Relaxed surfaces of Li4SeAg3 (Cmcm)

Miller indices refer to the conventional cell with roughly a = 4.1 Å, b = 31.2 Å, c = 4.1 Å. A slab's termination, or an adsorbate's site, needn't be the most stable one. Unless it was free, the lattice is the bulk crystal's, which may come from another functional.

A (130) slab (18 Ag, 24 Li and 6 Se atoms), relaxed in r2SCAN:
48
Lattice="4.1159 0 0 0 17.22 0 0 0 25.5558" pbc="T T F"
Li 3.087 14.976 7.264
Li 3.087 3.827 7.545
Li 1.029 11.225 7.945
Ag 1.029 16.65 8.129
Ag 1.029 5.555 8.317
Se 3.087 12.615 8.338
Li 3.087 7.614 8.551
Ag 3.087 1.208 8.747
Li 1.029 13.978 9.037
Se 1.029 9.007 9.222
Ag 1.029 2.98 9.351
Li 3.087 10.417 9.798
Ag 3.087 15.868 9.909
Ag 3.087 4.953 10.103
Li 1.029 0.452 10.611
Li 1.029 6.9 10.731
Li 3.087 13.241 10.906
Li 3.087 2.414 11.268
Li 1.029 9.673 11.741
Ag 1.029 15.092 11.711
Ag 1.029 4.217 11.948
Se 3.087 11.092 12.312
Ag 3.087 17.044 12.459
Li 3.087 6.151 12.702
Li 1.029 12.52 12.854
Ag 1.029 1.627 13.097
Se 1.029 7.579 13.244
Ag 3.087 14.453 13.608
Ag 3.087 3.578 13.845
Li 3.087 8.997 13.815
Li 1.029 16.257 14.287
Li 1.029 5.43 14.65
Li 3.087 11.771 14.825
Li 3.087 0.998 14.945
Ag 1.029 13.718 15.453
Ag 1.029 2.802 15.647
Li 1.029 8.254 15.758
Ag 3.087 15.691 16.205
Se 3.087 9.663 16.333
Li 3.087 4.693 16.519
Ag 1.029 0.243 16.809
Li 1.029 11.057 17.005
Se 1.029 6.056 17.217
Ag 3.087 13.116 17.239
Ag 3.087 2.02 17.427
Li 3.087 7.446 17.611
Li 1.029 14.844 18.01
Li 1.029 3.695 18.292

A (061) slab (24 Ag, 32 Li and 8 Se atoms), relaxed in r2SCAN:
64
Lattice="4.0808 0 0 -2.0404 20.2861 0 0 0 27.0889" pbc="T T F"
Li 2.04 19.23 7.427
Li 0 12.01 7.631
Li 2.04 8.275 7.755
Ag 0 1.785 7.98
Li 0 4.572 8.02
Ag 0 14.859 8.314
Se 2.04 10.754 8.359
Se 0 7.051 8.535
Ag 0 17.718 8.628
Ag 2.04 0.183 8.96
Li 2.04 13.22 9.23
Ag 2.04 3.082 9.349
Li 0 9.546 9.317
Li 2.04 5.888 9.601
Ag 2.04 16.186 9.754
Li 2.04 18.891 10.208
Li 0 1.481 10.58
Ag 0 4.276 10.937
Li 0 14.45 10.937
Li 2.04 10.801 10.957
Li 0 7.147 11.157
Ag 0 17.294 11.468
Se 2.04 13.22 11.817
Ag 0 20.181 11.785
Se 0 9.58 11.903
Ag 2.04 2.681 12.166
Ag 2.04 5.552 12.443
Li 2.04 15.68 12.584
Li 0 12.008 12.714
Li 2.04 8.36 12.837
Ag 2.04 18.602 12.998
Li 0 1.059 13.407
Li 0 3.952 13.682
Ag 0 6.695 14.09
Li 0 16.936 14.252
Li 2.04 13.289 14.375
Li 0 9.616 14.505
Ag 0 19.744 14.645
Ag 2.04 2.33 14.922
Se 2.04 15.716 15.186
Ag 2.04 5.116 15.304
Se 0 12.077 15.272
Ag 2.04 8.003 15.621
Li 2.04 18.15 15.932
Li 0 14.496 16.132
Ag 0 0.734 16.152
Li 2.04 10.847 16.152
Li 0 3.53 16.509
Li 0 6.405 16.881
Ag 0 9.11 17.335
Li 0 19.409 17.487
Ag 2.04 1.928 17.739
Li 2.04 15.751 17.772
Li 0 12.076 17.859
Ag 2.04 4.827 18.129
Ag 2.04 7.579 18.461
Se 2.04 18.246 18.554
Se 0 14.542 18.73
Ag 2.04 10.438 18.775
Li 0 0.438 19.069
Ag 0 3.226 19.109
Li 0 17.022 19.334
Li 2.04 13.286 19.457
Li 0 6.067 19.662

A (010) slab (6 Ag, 8 Li and 2 Se atoms), relaxed in r2SCAN with the first 7 atoms held:
16
Lattice="4.0808 0 0 0 4.1159 0 0 0 30.46" pbc="T T F"
Se 2.04 1.029 11.775
Li 0 1.029 13.337
Li 2.04 3.087 13.302
Ag 0 3.087 15.316
Ag 2.04 1.029 15.373
Ag 0 1.029 17.347
Li 2.04 3.087 17.264
Li 1.629 1.029 8.062
Se 0.046 3.087 8.68
Li 2.067 3.087 10.246
Li 4.064 1.029 10.275
Li 2.041 1.029 19.349
Ag 0 3.087 19.254
Ag 2.041 3.087 21.25
Ag 0 1.029 21.253
Li 0 3.087 22.995

A (170) slab (24 Ag, 32 Li and 8 Se atoms), relaxed in r2SCAN:
64
Lattice="4.1159 0 0 0 21.5188 0 0 0 26.0808" pbc="T T F"
Li 3.087 1.181 7.199
Li 1.029 4.86 7.58
Ag 3.087 19.848 7.726
Li 3.087 16.869 7.794
Se 1.029 2.346 8.016
Li 3.087 8.525 8.146
Ag 3.087 11.286 8.214
Ag 3.087 14.042 8.225
Se 3.087 6.006 8.448
Li 1.029 21.349 8.71
Ag 1.029 18.368 8.928
Li 3.087 3.484 9.057
Ag 1.029 15.596 9.245
Li 1.029 12.717 9.374
Ag 1.029 9.88 9.539
Li 1.029 7.057 9.572
Li 3.087 19.97 10.339
Li 1.029 2.105 10.602
Ag 3.087 17.107 10.585
Li 3.087 14.278 10.866
Ag 3.087 8.596 11.021
Ag 3.087 11.435 10.991
Li 3.087 5.741 11.073
Se 1.029 21.128 11.279
Se 3.087 3.244 11.623
Li 1.029 18.6 11.855
Ag 1.029 15.712 12.092
Ag 1.029 12.889 12.233
Li 3.087 0.768 12.254
Li 1.029 10.046 12.316
Ag 1.029 7.218 12.43
Li 1.029 4.374 12.652
Li 3.087 17.295 13.428
Ag 3.087 14.45 13.65
Ag 3.087 8.78 13.848
Li 3.087 11.623 13.764
Li 1.029 20.901 13.827
Ag 3.087 5.956 13.989
Li 3.087 3.069 14.226
Se 1.029 18.425 14.457
Se 3.087 0.541 14.802
Li 1.029 15.928 15.008
Ag 1.029 10.233 15.089
Ag 1.029 13.073 15.06
Li 1.029 7.391 15.214
Ag 1.029 4.561 15.496
Li 3.087 19.563 15.479
Li 1.029 1.699 15.742
Ag 3.087 11.788 16.542
Li 3.087 14.612 16.509
Li 3.087 8.951 16.707
Ag 3.087 6.073 16.836
Li 1.029 18.185 17.024
Ag 3.087 3.301 17.152
Li 3.087 0.319 17.37
Se 1.029 15.663 17.633
Ag 1.029 7.626 17.856
Ag 1.029 10.382 17.867
Li 1.029 13.143 17.934
Se 3.087 19.323 18.065
Li 1.029 4.799 18.287
Ag 1.029 1.821 18.354
Li 3.087 16.809 18.501
Li 1.029 20.488 18.882

A (191) slab (30 Ag, 40 Li and 10 Se atoms), relaxed in r2SCAN:
80
Lattice="5.796 0 0 1.3374 20.7151 0 0 0 24.0685" pbc="T T F"
Se 6.453 16.2 7.237
Li 5.03 18.247 7.169
Li 1.996 18.314 7.252
Li 0.717 2.323 7.38
Ag 5.013 0.002 7.5
Li 1.977 14.079 7.492
Li 5.151 14.078 7.503
Ag 3.511 20.63 7.455
Ag 3.502 2.383 7.606
Se 6.462 11.94 7.579
Li 4.947 4.908 7.693
Ag 2.103 4.806 7.757
Li 5.095 9.829 7.84
Li 2.053 9.861 7.845
Ag 0.694 7.325 7.909
Ag 3.575 7.27 7.887
Li 2.096 16.382 9.344
Li 5.007 16.406 9.362
Se 3.564 14.273 9.456
Ag 3.532 18.789 9.576
Li 3.616 0.547 9.725
Li 2.089 12.177 9.674
Li 5.046 12.174 9.673
Ag 6.425 18.864 9.661
Ag 0.733 0.618 9.78
Ag 5.054 3.005 9.842
Li 2.125 3.059 9.909
Se 3.568 10.111 9.922
Ag 0.663 5.43 10.068
Ag 3.566 5.509 10.138
Li 5.022 7.997 10.133
Li 2.126 7.995 10.166
Li 5.019 14.535 11.603
Li 2.117 14.553 11.619
Se 6.472 12.441 11.809
Ag 6.438 17.027 11.79
Ag 3.524 17.078 11.828
Li 2.077 19.445 11.933
Li 2.12 10.357 12.034
Li 5.014 10.358 12.034
Ag 4.951 19.519 11.989
Ag 2.182 1.196 12.079
Li 5.056 1.27 12.136
Ag 3.609 3.637 12.241
Ag 0.695 3.688 12.279
Se 0.661 8.274 12.26
Li 5.016 6.162 12.449
Li 2.115 6.181 12.465
Li 2.111 12.718 13.935
Li 5.007 12.72 13.903
Ag 3.568 15.206 13.93
Ag 6.471 15.285 14
Se 3.565 10.605 14.147
Ag 2.079 17.71 14.226
Li 5.008 17.656 14.16
Ag 6.4 20.097 14.289
Li 3.518 20.168 14.343
Ag 0.708 1.851 14.408
Li 2.087 8.541 14.395
Li 5.044 8.538 14.394
Ag 3.601 1.926 14.492
Se 3.57 6.442 14.612
Li 2.126 4.31 14.707
Li 5.037 4.334 14.725
Li 2.039 10.886 16.228
Li 5.08 10.854 16.223
Ag 3.558 13.445 16.182
Ag 6.439 13.39 16.159
Ag 5.031 15.909 16.312
Li 2.187 15.807 16.375
Se 0.671 8.775 16.49
Ag 3.631 18.332 16.462
Ag 0.783 -0.002 16.569
Ag 3.622 0.085 16.614
Li 1.982 6.637 16.565
Li 5.157 6.636 16.576
Li 6.416 18.392 16.688
Li 5.137 2.401 16.817
Se 0.68 4.515 16.831
Li 2.104 2.468 16.9

A (150) slab (18 Ag, 24 Li and 6 Se atoms), relaxed in r2SCAN with the first 20 atoms held:
48
Lattice="4.1159 0 0 0 19.0563 0 0 0 25.1192" pbc="T T F"
Li 3.087 9.613 10.647
Li 1.029 2.334 10.865
Li 1.029 14.022 11.026
Li 3.087 17.719 10.953
Ag 3.087 6.843 11.307
Ag 1.029 11.21 11.659
Ag 3.087 4.084 11.974
Ag 1.029 8.45 12.326
Li 3.087 1.271 12.607
Li 1.029 16.63 12.679
Li 3.087 12.959 12.768
Li 1.029 5.681 12.986
Ag 3.087 10.166 13.413
Se 3.087 17.915 13.494
Se 1.029 14.249 13.586
Ag 1.029 2.943 13.666
Li 3.087 7.428 14.093
Li 1.029 0.149 14.311
Li 3.087 15.534 14.4
Li 1.029 11.837 14.473
Li 3.087 11.799 7.315
Ag 3.087 8.908 8.114
Ag 1.029 13.33 8.376
Ag 3.087 6.188 8.632
Ag 1.029 10.596 8.879
Li 3.087 3.457 9.14
Li 3.087 15.283 9.104
Li 1.029 18.871 9.281
Li 1.029 7.806 9.516
Se 3.087 1.085 9.963
Ag 3.087 12.339 10.005
Se 1.029 16.46 10.074
Ag 1.029 5.071 10.234
Ag 3.087 4.671 14.813
Ag 1.029 9.055 15.053
Ag 3.087 1.96 15.474
Ag 1.029 6.33 15.702
Li 3.087 18.032 16.06
Li 3.087 10.758 16.22
Li 1.029 14.349 16.163
Li 1.029 3.613 16.423
Ag 3.087 7.961 16.664
Ag 1.029 0.623 16.857
Se 3.087 15.627 17.03
Se 1.029 11.945 17.17
Li 1.029 16.877 17.705
Li 1.029 9.444 17.789
Li 3.087 13.215 17.837

A (110) slab (18 Ag, 24 Li and 6 Se atoms), relaxed in r2SCAN with the first 16 atoms held:
48
Lattice="4.1159 0 0 0 16.2241 0 0 0 26.1568" pbc="T T F"
Li 3.087 11.046 11.248
Ag 1.029 13.009 11.497
Ag 3.087 15.023 11.753
Ag 1.029 0.688 11.992
Ag 3.087 2.702 12.247
Li 1.029 4.665 12.496
Li 1.029 7.729 12.885
Se 3.087 9.239 13.076
Li 1.029 10.754 13.268
Ag 3.087 12.809 13.529
Li 1.029 14.685 13.766
Li 3.087 0.513 14.027
Ag 1.029 2.389 14.264
Li 3.087 4.444 14.525
Se 1.029 5.959 14.717
Li 3.087 7.468 14.908
Li 3.087 11.842 7.206
Ag 1.029 13.682 7.63
Ag 3.087 15.573 7.79
Ag 1.029 1.182 8.036
Ag 3.087 3.049 8.376
Li 1.029 4.875 8.415
Li 1.029 8.472 8.776
Se 3.087 9.851 8.848
Li 1.029 11.344 9.205
Ag 3.087 13.346 9.532
Li 1.029 15.237 9.785
Li 3.087 0.976 10.041
Ag 1.029 2.89 10.288
Li 3.087 4.993 10.449
Se 1.029 6.547 10.458
Li 3.087 8.062 10.755
Li 3.087 10.407 15.357
Ag 1.029 12.44 15.476
Ag 3.087 14.517 15.813
Ag 1.029 0.151 16.056
Ag 3.087 2.223 16.219
Li 1.029 4.246 16.604
Li 1.029 7.163 17.032
Se 3.087 8.678 17.252
Ag 3.087 12.23 17.363
Li 1.029 10.148 17.586
Li 1.029 14.011 17.724
Li 3.087 0.165 18.024
Ag 1.029 2.003 18.107
Li 3.087 3.865 18.899
Se 1.029 5.333 18.868
Li 3.087 6.755 18.981

A (041) slab (18 Ag, 24 Li and 6 Se atoms), relaxed in r2SCAN with the first 19 atoms held:
48
Lattice="4.0808 0 0 -2.0404 18.0782 0 0 0 25.403" pbc="T T F"
Ag 2.04 14.068 10.807
Ag 2.04 0.379 10.874
Li 0 4.917 10.864
Li 2.04 8.573 11.306
Li 0 12.255 11.734
Ag 2.04 3.124 11.782
Li 2.04 16.689 11.778
Se 0 7.214 12.001
Se 2.04 10.864 12.446
Li 0 1.389 12.669
Li 2.04 5.823 12.713
Ag 0 14.954 12.666
Li 0 9.506 13.141
Ag 0 4.01 13.64
Li 2.04 13.161 13.583
Ag 0 17.699 13.573
Ag 2.04 2.253 14.539
Li 0 6.791 14.529
Ag 2.04 15.942 14.472
Li 0 2.916 7.235
Li 2.04 6.628 7.665
Li 0 10.296 8.094
Li 2.04 14.544 8.132
Se 0 5.294 8.219
Ag 2.04 1.38 8.268
Se 2.04 8.953 8.688
Li 2.04 17.623 8.887
Li 2.04 4.002 9.036
Ag 0 13.028 9.17
Li 0 7.601 9.442
Ag 0 15.825 9.809
Li 2.04 11.237 9.869
Ag 0 2.16 10.045
Li 2.04 10.442 15.008
Li 0 0.47 15.399
Ag 2.04 5.01 15.36
Li 0 14.097 15.423
Se 0 9.117 15.731
Se 2.04 12.767 16.205
Ag 0 16.79 16.299
Li 0 3.137 16.423
Li 2.04 7.783 16.485
Li 0 11.421 16.777
Ag 0 5.708 17.1
Ag 2.04 1.419 17.228
Li 2.04 15.069 17.259
Ag 2.04 17.752 17.929
Ag 2.04 4.075 18.021
